Relaxed structures: Sb3Al on amorphous ZrO2

The learned potential PET-MAD made the oxide and the electrode by melting and quenching. DFT then relaxed the atoms toward forces of 0.1 eV/Å.

A periodic stack of oxide and electrode (Al12O84Sb35Zr42), relaxed in r2SCAN:
173
Lattice="10.5 0 0 0 10.5 0 0 0 27.8222" pbc="T T T"
Zr 3.432 2.538 0.13
Zr 4.207 9.469 0.074
O 7.021 5.36 0.183
Zr 1.327 6.095 0.21
Zr 9.515 9.397 0.835
Zr 6.96 1.249 0.929
Zr 10.252 2.414 0.9
O 8.12 7.796 0.922
O 0.641 4.352 1.057
O 0.456 7.788 1.114
O 5.339 2.822 1.15
O 3.778 0.567 1.335
O 8.175 2.95 1.467
O 5.367 8.42 1.504
O 0.27 0.357 1.62
O 5.072 5.675 1.845
O 7.853 10.115 1.858
Zr 7.079 4.634 2.019
O 2.691 2.712 2.089
O 2.273 6.117 2.123
O 2.751 8.832 2.147
Zr 2.105 0.258 2.494
Zr 7.145 8.319 2.646
Zr 4.048 7.256 2.691
O 6.113 1.115 2.98
O 0.068 2.694 2.97
Zr 1.492 4.266 3.037
O 7.725 6.293 3.006
Zr 1 7.681 3.129
Zr 4.513 2.497 3.171
O 9.405 8.242 3.386
O 0.144 5.805 3.513
O 6.046 3.91 3.647
O 1.024 9.663 3.918
O 3.39 4.166 4.019
O 5.528 7.729 3.989
O 3.177 0.999 4.091
O 8.836 0.853 4.154
O 2.742 7.28 4.358
O 8.605 4.333 4.504
Zr 9.044 6.326 4.625
O 7.52 9.231 4.656
Zr 6.796 0.781 4.819
Zr 9.703 2.606 4.873
Zr 9.764 9.744 4.945
O 1.05 3.758 5.079
O 5.088 2.179 5.268
Zr 6.643 4.082 5.538
O 0.286 7.574 5.453
O 7.14 6.182 5.719
O 7.681 2.348 5.806
O 5.422 10.072 5.834
Zr 2.923 3.897 5.927
Zr 6.173 8.04 5.921
Zr 3.681 0.583 6.013
O 0.046 1.033 6.04
Zr 2.207 7.609 6.245
O 2.533 9.541 6.402
O 4.916 4.53 6.56
O 4.418 7.376 6.647
O 2.479 2.124 6.782
O 2.611 5.59 7
Al 0.795 1.772 7.475
Sb 8.882 8.507 7.541
Al 4.344 5.873 7.558
Sb 9.531 3.903 7.902
Sb 6.471 9.179 8.842
Sb 5.738 1.445 9.073
Sb 2.154 0.31 9.31
Sb 1.915 7.449 9.5
Al 0.665 5.041 9.643
Al 7.618 3.26 9.688
Sb 5.932 5.477 9.678
Sb 2.631 3.267 9.93
Sb 10.255 9.3 9.86
Al 6.995 7.644 10.959
Sb 4.169 4.992 11.899
Sb 2.186 1.346 11.992
Sb 5.135 1.29 11.966
Sb 10.316 5.199 12.144
Al 2.857 7.495 12.053
Sb 8.273 3.17 12.349
Sb 5.094 8.887 12.276
Sb 9.27 7.858 12.366
Sb 6.616 5.354 13.366
Al 1.194 5.728 14.429
Sb 2.083 8.267 14.619
Sb 8.344 7.54 15.131
Sb 5.235 8.152 15.076
Sb 5.601 0.652 15.412
Sb 2.566 1.126 15.446
Sb 2.971 4.042 15.511
Sb 9.685 10.008 15.494
Sb 9.043 2.533 15.72
Sb 6.022 3.7 15.675
Al 9.601 5.178 15.866
Sb 2.727 8.44 17.916
Sb 6.624 5.356 18.112
Al 5.318 0.959 18.167
Sb 2.337 4.324 18.277
Sb 6.329 8.888 18.298
Sb 9.178 9.759 18.323
Sb 2.535 1.011 18.36
Sb 10.011 5.35 18.504
Sb 9.531 2.169 18.592
Al 6.882 2.772 19.046
Al 0.396 7.864 19.09
Al 4.323 5.602 19.424
Sb 4.158 8.352 20.318
O 6.759 3.196 20.792
O 0.415 7.729 20.905
Zr 6.791 6.915 21.028
O 4.626 4.962 21.074
O 8.307 5.618 21.392
O 7.427 8.679 21.373
Zr 10.313 5.891 21.671
O 5.601 0.972 21.771
O 10.383 3.787 21.814
O 1.91 5.469 21.82
O 1.864 10.462 21.812
O 8.411 1.468 22.019
O 3.264 2.184 21.963
Zr 5.183 3.053 22.109
Zr 8.343 3.407 22.116
Zr 3.799 0.148 22.424
Zr 1.834 3.561 22.473
Zr 3.753 6.294 22.547
Zr 0.933 8.955 22.466
Zr 7.366 10.389 22.459
O 5.745 6.881 22.786
O 9.48 9.492 22.824
O 6.632 4.167 23.095
O 2.806 8.116 23.154
O 3.666 4.335 23.389
O 10.12 6.152 23.582
O 5.662 9.716 23.636
O 5.457 2.179 24.167
O 3.196 0.351 24.301
O 8.758 3.209 24.275
O 1.198 3.919 24.313
O 7.807 0.253 24.647
Zr 5.81 7.835 24.638
O 0.826 8.693 24.564
O 4.012 6.574 24.718
Zr 9.371 9.285 24.829
O 7.811 7.951 24.89
Zr 6.626 3.8 25.079
Zr 9.964 4.882 25.245
O 10.486 0.615 25.286
Zr 5.537 0.563 25.404
Zr 2.998 4.614 25.375
Zr 2.593 8.037 25.398
O 7.951 5.326 25.464
Zr 8.907 1.773 25.796
O 4.538 9.062 25.751
Zr 1.964 0.845 25.867
O 2.846 2.739 25.868
O 1.662 6.159 25.865
O 5.058 4.52 26.043
O 6.922 2.188 26.362
O 6.041 7.194 26.573
O 9.952 3.241 26.67
O 4.025 0.917 26.757
O 9.387 8.747 26.786
O 2.234 9.545 26.798
Zr 8.088 6.944 26.907
O 9.936 5.999 26.97
O 6.132 10.399 27.442
O 3.098 4.689 27.591
O 3.427 7.338 27.584
O 8.919 0.94 27.743
O 1.527 1.734 27.734
Zr 4.95 5.866 27.652

A periodic stack of oxide and electrode (Al12O84Sb35Zr42), relaxed in r2SCAN:
173
Lattice="10.5 0 0 0 10.5 0 0 0 27.9182" pbc="T T T"
O 5.536 6.976 0.035
O 8.306 7.013 0.059
Zr 7.088 0.852 0.177
Zr 1.955 3.312 0.392
Zr 6.812 5.585 0.595
O 2.663 1.413 0.786
Zr 9.14 3.173 0.876
O 3.027 6.735 1.226
O 5.25 1.159 1.321
O 0.202 2.021 1.263
O 0.352 4.547 1.302
Zr 9.069 8.677 1.407
O 7.423 2.4 1.645
Zr 1.987 8.546 1.632
O 0.022 7.062 1.725
O 3.178 3.699 2.049
O 8.356 4.884 2.009
O 8.394 0.112 2.121
O 0.317 9.605 2.135
O 5.715 5.138 2.283
O 3.345 9.893 2.341
Zr 3.808 1.737 2.589
O 7.859 7.839 2.703
Zr 3.588 5.63 2.873
Zr 10.447 0.911 2.964
Zr 10.351 5.607 3.124
Zr 7.129 1.095 3.453
O 1.821 1.549 3.487
O 5.525 2.706 3.533
O 5.925 9.878 3.542
Zr 7.097 4.358 3.586
O 2.292 7.856 3.576
O 9.064 2.194 3.656
O 4.702 7.069 3.796
O 1.672 5.228 3.877
Zr 4.036 9.137 4.182
O 9.117 4.662 4.486
O 10.139 7.142 4.483
Zr 7.068 8.381 4.473
O 4.019 0.935 4.588
O 4.031 4.569 4.717
O 8.035 10.238 4.836
O 6.964 6.008 4.858
O 0.127 0.314 5.071
O 7.174 2.66 5.165
Zr 2.103 1.075 5.417
Zr 1.417 7.637 5.513
O 0.737 2.931 5.622
O 2.562 9.527 5.562
Zr 5.054 2.895 5.662
O 5.4 8.345 5.707
Zr 9.204 2.814 5.794
Zr 5.009 6.261 5.834
Zr 2.102 4.451 5.876
Zr 9.076 6.091 6.127
O 3.013 6.489 6.179
O 8.238 8.05 6.201
O 3.123 2.639 6.342
O 0.562 5.79 6.405
Zr 9.349 9.84 6.359
O 5.501 4.47 6.723
O 0.321 8.65 6.828
O 8.75 4.286 6.983
O 9.024 1.244 7.24
Sb 5.733 1.423 8.373
Sb 6.129 7.179 8.735
Al 8.342 1.547 8.869
Sb 1.682 3.982 8.867
Sb 8.92 6.516 9.434
Sb 2.167 6.665 9.739
Sb 2.677 9.906 9.783
Sb 3.548 2.248 10.126
Sb 5.756 9.681 10.145
Sb 9.291 3.689 10.204
Sb 9.469 10.046 10.257
Sb 4.742 5.634 10.566
Al 9.236 7.706 11.778
Sb 0.614 3.118 12.361
Sb 7.41 3.343 12.486
Sb 1.185 6.857 12.506
Al 4.788 2.435 12.588
Sb 1.831 9.683 12.596
Sb 9.131 1.018 12.84
Sb 5.229 6.419 13.286
Sb 5.852 0.169 13.571
Al 9.371 4.67 13.923
Sb 8.221 7.144 14.308
Sb 3.923 8.832 14.435
Sb 4.074 4.05 14.567
Sb 0.126 8.412 15.232
Sb 1.477 1.843 15.335
Al 5.522 1.643 15.883
Sb 9.576 0.44 16.168
Sb 10.365 3.963 16.369
Al 0.677 6.54 16.94
Al 7.119 7.118 16.978
Sb 3.3 1.288 17.416
Sb 6.257 9.68 17.418
Sb 4.905 5.597 17.491
Sb 7.02 2.881 18.107
Sb 2.766 7.256 18.471
Sb 9.151 6.615 18.797
Sb 10.262 10.441 18.931
Al 4.049 9.576 19.048
Al 3.011 3.304 19.056
Al 0.915 4.895 19.135
Sb 7.488 0.493 19.554
Al 8.732 4.014 19.794
Al 5.36 3.686 20.051
Sb 0.505 2.36 20.199
Sb 5.588 6.297 20.207
O 4.247 9.635 20.82
O 0.878 5.358 20.872
O 7.932 8.659 21.025
Zr 9.845 8.328 21.376
O 5.78 2.945 21.627
O 8.502 4.022 21.575
Zr 2.654 6.316 21.567
O 1.54 8.202 21.631
Zr 6.191 9.116 21.853
O 3.417 4.522 22.055
O 9.825 10.002 22.432
O 9.521 6.667 22.512
Zr 3.943 2.789 22.631
Zr 10.396 4.632 22.561
Zr 2.838 9.459 22.615
O 2.685 1.154 22.808
O 3.753 7.42 22.908
O 6.985 0.116 22.97
Zr 7.17 3.456 23.099
O 6.725 7.612 23.158
O 1.47 5.678 23.385
O 4.674 9.696 23.413
O 0.531 3.25 23.927
Zr 8.791 0.004 24.04
O 5.99 4.781 23.983
O 5.475 2.277 24.066
O 8.832 4.606 24.162
O 8.18 2.092 24.257
Zr 5.239 6.774 24.261
O 1.728 9.739 24.317
Zr 8.634 6.697 24.369
O 3.136 3.261 24.51
Zr 5.593 0.352 24.729
Zr 1.805 1.441 24.711
O 9.402 8.595 24.734
O 10.335 0.943 25.128
Zr 2.021 4.929 25.193
O 7.193 9.893 25.407
Zr 9.566 2.971 25.55
O 7.059 6.734 25.547
O 2.297 7.175 25.475
O 4.083 5.489 25.631
O 10.336 6.404 25.61
Zr 0.771 8.391 25.605
O 3.473 0.714 25.707
O 4.906 8.126 25.739
Zr 5.042 3.509 25.915
O 1.095 2.981 26.319
O 5.735 1.511 26.599
Zr 6.834 8.333 26.85
O 9.302 4.421 27.122
Zr 3.609 7.062 27.108
O 8.596 1.968 27.185
O 3.642 3.379 27.215
O 6.423 4.257 27.155
O 1.81 5.405 27.24
O 0.42 8.23 27.567
Zr 3.996 0.318 27.665
Zr 10.391 6.098 27.732
O 2.966 8.982 27.675
O 8.228 9.607 27.736
O 5.704 9.72 27.788

A periodic stack of oxide and electrode (Al12O84Sb35Zr42), relaxed in r2SCAN:
173
Lattice="10.5 0 0 0 10.5 0 0 0 27.6853" pbc="T T T"
Zr 7.421 9.387 0.032
Zr 7.223 1.924 0.205
Zr 3.726 4.089 0.172
O 5.658 5.251 0.184
O 9.087 3.329 0.418
O 1.583 8.299 0.437
O 0.684 0.824 0.786
O 9.554 8.895 0.948
O 5.894 0.27 1.014
O 2.744 5.652 1.034
O 8.409 0.54 1.051
O 3.292 10.376 1.345
Zr 5.849 6.775 1.54
O 8.06 5.635 1.618
O 6.85 3.167 1.717
O 1.109 3.393 1.662
O 0.235 6.117 1.701
O 4.423 8.13 1.782
O 7.135 8.363 1.924
Zr 2.385 1.717 2.11
O 3.877 3.396 2.102
Zr 9.151 7.341 2.309
Zr 2.316 8.674 2.32
Zr 9.876 0.064 2.428
Zr 8.77 3.713 2.576
Zr 1.692 5.03 2.847
Zr 5.226 9.896 2.864
O 1.476 0.057 3.057
O 9.684 2.002 3.175
O 0.172 8.521 3.198
Zr 5.549 2.671 3.264
O 5.782 6.033 3.326
O 4.055 1.155 3.358
O 2.31 6.957 3.429
O 6.486 0.84 3.715
O 10.249 4.559 3.963
O 3.584 9.284 3.951
O 8.83 10.01 4.045
O 1.97 2.369 4.142
O 7.418 3.524 4.078
O 8.569 6.942 4.263
O 6.17 8.87 4.517
Zr 2.567 0.311 4.949
O 5.03 3.634 4.888
O 2.442 4.974 4.881
Zr 6.23 6.892 5.023
Zr 0.132 2.473 5.199
Zr 10.287 8.947 5.299
Zr 7.313 10.267 5.403
O 0.44 0.516 5.511
Zr 2.541 7.007 5.46
Zr 9.388 5.546 5.636
O 1.856 8.972 5.702
O 4.467 6.767 5.828
O 0.36 6.896 5.786
Zr 6.823 3.534 6.101
O 9.019 3.483 6.105
Zr 3.245 3.518 6.158
O 7.335 5.567 6.153
O 3.725 1.366 6.255
O 6.632 1.431 6.435
O 8.697 9.224 6.421
O 1.355 3.077 6.58
O 5.115 3.345 7.293
Al 5.091 1.565 7.518
Sb 6.077 8.823 8.235
Sb 10.107 4.531 8.792
Sb 3.292 7.972 8.806
Sb 10.479 8.476 8.91
Sb 10.408 1.201 9.191
Sb 3.39 4.774 9.189
Sb 3.153 1.052 9.338
Sb 7.261 0.917 9.36
Sb 7.092 4.445 9.432
Sb 7.859 7.3 9.724
Sb 1.097 5.26 11.04
Sb 3.529 8.123 11.696
Sb 0.68 8.24 11.683
Sb 6.864 10.232 11.927
Sb 0.447 1.072 12.044
Sb 4.034 0.578 12.055
Sb 7.985 4.706 12.153
Sb 5.412 5.925 12.751
Sb 8.244 1.902 13.005
Sb 3.944 3.47 13.178
Al 1.146 3.599 13.343
Sb 9.246 8.291 14.01
Sb 3.078 8.343 14.895
Sb 0.047 5.784 14.966
Al 5.959 6.601 15.293
Sb 5.364 2.282 15.546
Sb 0.56 1.721 15.624
Al 0.645 9.435 15.597
Al 8.276 2.11 15.739
Sb 8.01 4.779 15.848
Al 4.745 10.17 15.896
Sb 7.19 8.867 16.028
Sb 1.882 5.196 17.138
Al 3.951 6.965 17.167
Al 6.235 5.391 17.824
Sb 1.777 2.202 18.228
Sb 10.439 8.99 18.176
Sb 7.634 1.326 18.336
Sb 5.177 2.898 18.38
Sb 4.575 9.282 18.446
Al 7.586 9.103 18.837
Al 0.422 6.498 18.907
Al 2.078 10.08 19.139
Sb 8.116 6.382 19.554
Sb 9.957 1.915 19.908
Al 8.344 3.942 20.476
O 1.188 6.258 20.529
O 2.06 9.93 20.937
O 3.961 4.421 21.038
O 4.056 7.706 21.213
O 4.636 1.262 21.385
Zr 4.209 9.785 21.449
O 7.003 3.626 21.6
Zr 3.071 6.139 21.582
O 9.41 4.548 21.892
Zr 4.988 3.082 22.019
O 9.625 8.521 22.012
Zr 0.337 10.222 22.076
Zr 10.478 6.499 22.181
Zr 7.537 8.074 22.34
O 6.003 9.389 22.424
O 1.489 1.561 22.514
Zr 0.068 2.965 22.898
O 6.416 6.435 22.909
O 1.667 7.368 22.937
O 1.131 4.763 23.124
O 9.503 0.992 23.187
Zr 7.757 4.804 23.274
O 3.609 9.898 23.441
O 3.7 5.572 23.462
O 9.008 6.555 23.623
O 3.691 2.765 23.791
O 5.925 4.038 23.807
O 1.078 9.867 23.876
O 6.53 1.331 23.986
O 8.977 3.341 24.188
Zr 2.427 1.004 24.288
O 7.388 8.612 24.364
Zr 5.623 9.78 24.527
Zr 5.264 6.095 24.619
Zr 2.335 8.274 24.645
Zr 2.419 4.457 24.733
O 4.47 7.926 24.698
Zr 8.453 1.447 24.838
O 1.255 2.668 24.888
Zr 5.42 2.628 25.242
O 4.333 0.864 25.33
O 7.267 5.712 25.31
Zr 8.795 7.442 25.547
O 2.401 6.428 25.638
O 4.284 4.416 25.8
O 0.43 7.929 25.82
O 2.263 10.074 26.062
O 10.028 1.227 26.22
O 7.314 3.178 26.198
O 8.943 9.366 26.23
O 7.141 0.58 26.293
O 5.443 9.302 26.632
O 9.642 5.841 26.722
O 1.648 4.365 26.773
Zr 0.314 9.754 26.994
O 7.493 7.339 27.22
O 5.15 2.313 27.321
Zr 0.563 2.632 27.346
Zr 7.792 5.028 27.266
Zr 4.255 0.32 27.351
Zr 1.113 6.401 27.356
O 2.688 2.176 27.628

A periodic stack of oxide and electrode (Al12O84Sb35Zr42), relaxed in r2SCAN:
173
Lattice="10.5 0 0 0 10.5 0 0 0 27.5499" pbc="T T T"
O 8.486 2.742 0.103
Zr 6.582 1.463 0.167
O 7.966 10.202 0.205
Zr 3.807 9.499 0.336
O 1.969 5.643 0.416
Zr 3.923 5.978 0.37
O 10.247 1.004 0.945
O 8.164 6.997 1.108
O 0.31 3.478 1.217
O 10.352 8.782 1.307
O 2.486 0.101 1.398
O 4.953 0.927 1.445
O 3.301 7.792 1.438
O 5.642 8.786 1.63
O 3.099 3.645 1.719
O 7.732 4.324 1.936
O 0.11 6.278 1.915
O 5.088 5.876 2.043
Zr 9.044 2.624 2.134
O 7.325 1.481 2.17
Zr 1.423 4.743 2.387
Zr 0.743 10.416 2.428
Zr 3.599 1.953 2.643
Zr 9.232 7.5 2.863
Zr 6.398 10.268 2.946
O 8.201 9.287 3.11
Zr 4.24 7.488 3.2
Zr 6.363 4.859 3.294
O 9.868 1.19 3.495
O 1.946 1.196 3.644
O 10.072 3.856 3.559
O 2.623 6.17 3.633
O 4.938 3.351 3.741
O 7.691 6.342 3.932
O 0.203 9.032 3.973
O 4.823 0.742 4.076
O 2.177 3.677 4.234
O 5.619 8.686 4.277
O 3.012 8.692 4.446
O 7.446 3.658 4.625
O 10.261 6.512 4.581
O 5.119 6.026 4.718
O 7.306 0.636 4.805
Zr 0.562 2.449 4.786
Zr 9.066 10.111 4.986
Zr 6.039 2.183 5.194
Zr 9.035 4.974 5.242
Zr 1.395 7.66 5.195
Zr 3.53 4.728 5.253
O 8.091 8.545 5.697
Zr 6.616 7.335 5.764
Zr 4.382 9.722 5.761
O 10.214 1.041 6.005
O 10.273 3.795 6.099
O 2.438 6.11 6.266
O 4.736 3.487 6.384
O 4.954 0.937 6.677
O 7.74 5.813 6.686
O 5.316 8.371 6.823
Sb 10.172 8.716 7.639
Al 9.993 1.015 7.784
Al 4.966 2.32 7.808
Sb 1.621 2.774 8.014
Al 2.436 6.482 8.044
Sb 2.417 9.153 8.011
Sb 7.637 2.492 8.079
Al 7.651 5.196 8.403
Sb 0.214 5.156 8.724
Sb 4.682 5.409 9.05
Sb 3.654 2.787 10.036
Sb 7.651 7.543 9.978
Sb 9.974 0.706 10.523
Sb 3.871 9.718 11.094
Sb 7.182 0.306 11.276
Sb 7.247 3.365 11.378
Sb 5.109 6.999 11.358
Sb 0.759 5.303 11.554
Sb 0.853 9.17 11.875
Al 9.353 7.173 11.982
Sb 9.908 2.9 12.367
Al 2.413 5.335 13.738
Sb 4.263 9.962 14.083
Sb 6.672 4.516 14.156
Sb 7.367 10.349 14.184
Sb 8.006 7.352 14.297
Sb 0.248 10.152 14.483
Sb 3.901 3.368 14.755
Sb 3.981 7.176 14.8
Sb 0.227 4.906 15.248
Sb 8.658 2.74 15.277
Al 2.449 1.023 15.41
Al 10.382 7.63 15.52
Sb 6.528 5.775 17.113
Al 4.005 4.571 17.321
Al 3.037 7.072 17.316
Sb 4.869 0.597 17.435
Sb 1.202 1.566 17.818
Sb 8.207 3.791 18.111
Sb 0.521 7.465 18.11
Sb 8.431 10.053 18.091
Sb 0.655 4.514 18.151
Al 6.959 1.556 18.863
Sb 3.583 2.553 18.997
Sb 4.153 8.815 18.972
Sb 6.9 7.908 19.074
Al 0.327 9.849 19.115
O 6.956 1.678 20.674
O 0.365 9.64 20.89
O 0.328 2.398 20.991
O 7.5 5.279 21.115
O 2.692 0.696 21.347
O 5.023 6.922 21.282
O 10.412 6.003 21.36
Zr 7.433 10.243 21.529
O 5.006 3.898 21.621
O 5.573 9.746 21.585
Zr 6.983 3.459 21.705
O 2.417 4.365 21.72
Zr 0.378 4.161 21.933
Zr 0.396 7.817 21.898
Zr 6.957 6.852 21.996
O 2.387 7.823 22.038
Zr 0.69 0.826 22.105
Zr 3.641 9.566 22.148
Zr 3.476 2.522 22.155
O 8.406 8.481 22.153
Zr 3.939 5.701 22.304
O 9.139 0.761 22.515
O 8.837 3.662 22.85
O 1.655 2.222 23.305
O 4.171 0.895 23.44
O 6.515 2.682 23.508
O 5.707 5.895 23.492
O 7.077 10.306 23.625
O 1.874 10.074 23.667
O 8.253 6.58 23.824
O 0.096 8.187 23.842
O 3.766 3.722 23.945
O 0.574 4.777 23.884
O 4.384 8.716 24.02
O 3.208 6.483 24.109
Zr 8.298 1.648 24.19
Zr 8.569 8.674 24.33
Zr 9.092 4.929 24.596
Zr 2.146 8.357 24.93
Zr 5.365 10.425 24.929
Zr 2.476 1.316 25.058
Zr 2.241 4.899 25.133
Zr 5.156 6.951 25.141
O 9.534 2.851 25.211
O 9.146 10.444 25.182
Zr 5.452 3.375 25.267
O 6.661 8.409 25.344
O 7.257 4.482 25.461
O 6.819 1.489 25.655
O 1.215 6.529 25.7
O 4.356 1.762 25.85
O 3.216 10.037 25.901
O 1.836 3.171 26.065
O 4.224 5.056 26.056
O 0.823 0.876 26.196
O 9.049 8.101 26.408
O 3.773 7.654 26.532
O 9.476 5.274 26.684
O 1.115 8.728 26.693
O 5.585 10.033 26.947
Zr 0.061 2.607 26.955
Zr 9.983 9.975 27.029
O 6.115 6.473 27.055
O 5.965 3.441 27.428
Zr 7.546 4.889 27.501
Zr 0.192 6.933 27.471
Zr 7.121 8.383 27.505

A periodic stack of oxide and electrode (Al12O84Sb35Zr42), relaxed in r2SCAN:
173
Lattice="10.5 0 0 0 10.5 0 0 0 27.4661" pbc="T T T"
Zr 5.305 0.988 0.072
Zr 2.508 2.757 0.354
Zr 10.3 10.471 0.442
Zr 7.755 3.316 0.695
Zr 10.238 5.785 0.675
O 3.689 4.309 0.9
O 1.059 1.524 1.135
O 1.443 6.796 1.091
O 4.117 6.803 1.246
O 3.538 9.379 1.234
O 6.17 9.974 1.249
O 1.159 4.191 1.27
O 3.77 1.559 1.506
O 6.703 7.424 1.517
O 6.349 4.651 1.631
O 8.761 9.432 1.589
O 8.989 1.699 1.7
O 6.391 2.037 1.808
O 9.037 4.496 1.956
O 9.514 6.912 2.244
O 0.805 9.681 2.23
Zr 2.696 5.5 2.284
Zr 4.991 8.36 2.475
Zr 7.545 0.344 2.619
Zr 2.451 0.358 2.642
Zr 10.489 2.918 2.573
Zr 7.64 6.107 2.806
Zr 9.88 8.609 3.342
O 1.648 2.081 3.44
Zr 5.684 3.271 3.448
O 4.162 4.671 3.541
O 3.315 7.27 3.55
O 1.216 4.887 3.685
O 6.396 9.427 3.742
O 3.903 9.83 3.706
O 5.881 6.927 3.816
O 7.186 4.501 4.13
O 8.948 10.258 4.097
O 6.804 1.515 4.284
O 8.341 7.469 4.343
O 4.312 1.994 4.449
O 9.763 2.359 4.428
O 0.716 7.694 4.694
O 1.752 10.314 4.759
Zr 5.225 0.22 5.121
Zr 4.599 5.976 5.112
Zr 2.697 8.5 5.087
Zr 0.915 1.58 5.361
Zr 0.794 5.77 5.378
Zr 6.859 8.158 5.499
O 9.471 5.087 5.7
O 4.706 8.536 5.72
Zr 8.367 1.1 5.788
O 5.279 4.088 5.794
O 2.779 6.376 5.889
O 1.977 3.031 6.215
Zr 7.621 4.667 6.229
O 6.978 10.114 6.212
O 6.275 6.346 6.275
Zr 3.913 2.756 6.404
O 10.125 0.761 6.596
O 7.727 2.761 6.65
O 4.417 0.937 6.826
Sb 2.147 8.612 8.203
Sb 8.397 7.013 8.334
Sb 0.595 6.2 8.41
Sb 3.819 4.276 9.058
Sb 4.44 7.183 9.189
Sb 9.185 0.313 9.324
Sb 10.053 3.102 9.501
Sb 6.578 3.524 9.541
Al 0.652 9.392 10.286
Sb 5.928 0.753 10.358
Al 1.408 5.87 10.975
Sb 2.008 3.275 11.056
Sb 7.474 7.22 11.134
Sb 3.561 7.317 11.947
Sb 8.184 0.396 12.053
Al 9.053 3.026 12.065
Sb 10.154 7.45 12.054
Sb 6.851 4.517 12.172
Sb 2.347 10.066 12.238
Sb 4.402 1.483 12.665
Sb 6.332 7.802 13.934
Sb 3.559 4.686 14.398
Sb 10.12 3.764 14.474
Al 10.469 6.521 14.564
Sb 5.53 10.411 14.825
Sb 1.092 10.169 14.856
Sb 6.041 5.413 15.474
Sb 7.926 2.258 15.681
Sb 8.478 7.789 15.708
Al 1.347 2.205 15.808
Al 3.354 9.111 15.814
Sb 2.214 6.601 15.984
Sb 3.992 2.425 16.112
Al 9.139 10.283 16.224
Sb 8.748 5.615 18.084
Sb 4.982 5.888 18.284
Sb 0.634 2.66 18.429
Sb 4.141 9.648 18.368
Sb 8.078 2.775 18.588
Sb 10.489 9.44 18.594
Sb 7.37 9.857 18.588
Sb 4.585 3.039 18.871
Al 2.862 7.331 19.133
Al 2.024 0.498 19.285
Al 0.293 6.755 19.316
Al 7.097 7.199 19.348
Al 2.177 4.63 19.422
O 2.983 7.528 20.941
O 2.335 0.559 21.052
O 0.06 6.83 21.093
O 7.106 7.344 21.169
O 2.031 4.505 21.274
O 5.259 10.105 21.353
O 5.113 5.269 21.535
Zr 7.238 9.447 21.51
O 7.438 1.076 21.69
O 8.606 4.527 21.66
O 10.449 2.779 21.755
Zr 1.904 2.265 22.008
Zr 3.482 9.299 21.968
Zr 0.032 5.019 22.184
Zr 6.918 5.497 22.242
Zr 3.482 5.99 22.333
Zr 8.542 2.533 22.475
O 8.996 9.275 22.492
O 3.867 2.429 22.565
Zr 5.536 1.248 22.708
Zr 0.105 8.079 22.785
O 6.628 3.271 22.872
O 1.71 9.315 23.023
O 4.387 7.695 23.151
O 1.542 6.524 23.318
O 9.402 6.454 23.464
O 6.668 9.935 23.562
O 4.104 10.34 23.646
O 0.65 4.082 23.847
O 1.795 1.591 23.937
O 3.318 4.664 23.878
O 9.09 1.385 24.089
O 6.709 5.647 24.179
O 8.635 3.832 24.522
O 5.422 1.918 24.612
Zr 8.559 9.928 24.609
Zr 3.546 2.734 24.702
O 10.392 9.018 24.671
Zr 5.201 8.785 24.827
Zr 6.615 3.572 25.048
Zr 1.66 10.131 25.025
Zr 1.804 5.478 25.089
O 7.605 8.115 25.147
Zr 10.309 2.807 25.33
Zr 8.477 6.186 25.325
O 3.248 8.949 25.63
O 4.8 4.087 25.905
O 1.891 3.514 25.967
O 0.011 5.747 26.03
O 0.41 0.972 26.078
O 5.903 10.04 26.236
O 3.119 6.278 26.333
O 3.525 1.498 26.426
O 5.564 7.433 26.498
O 7.211 4.885 26.643
O 8.64 10.108 26.634
O 6.789 2.218 26.732
O 1.127 9.231 26.992
O 9.541 3.394 27.058
O 8.719 7.013 27.211
Zr 5.144 5.565 27.336
Zr 7.314 8.583 27.364
Zr 2.753 8.024 27.452
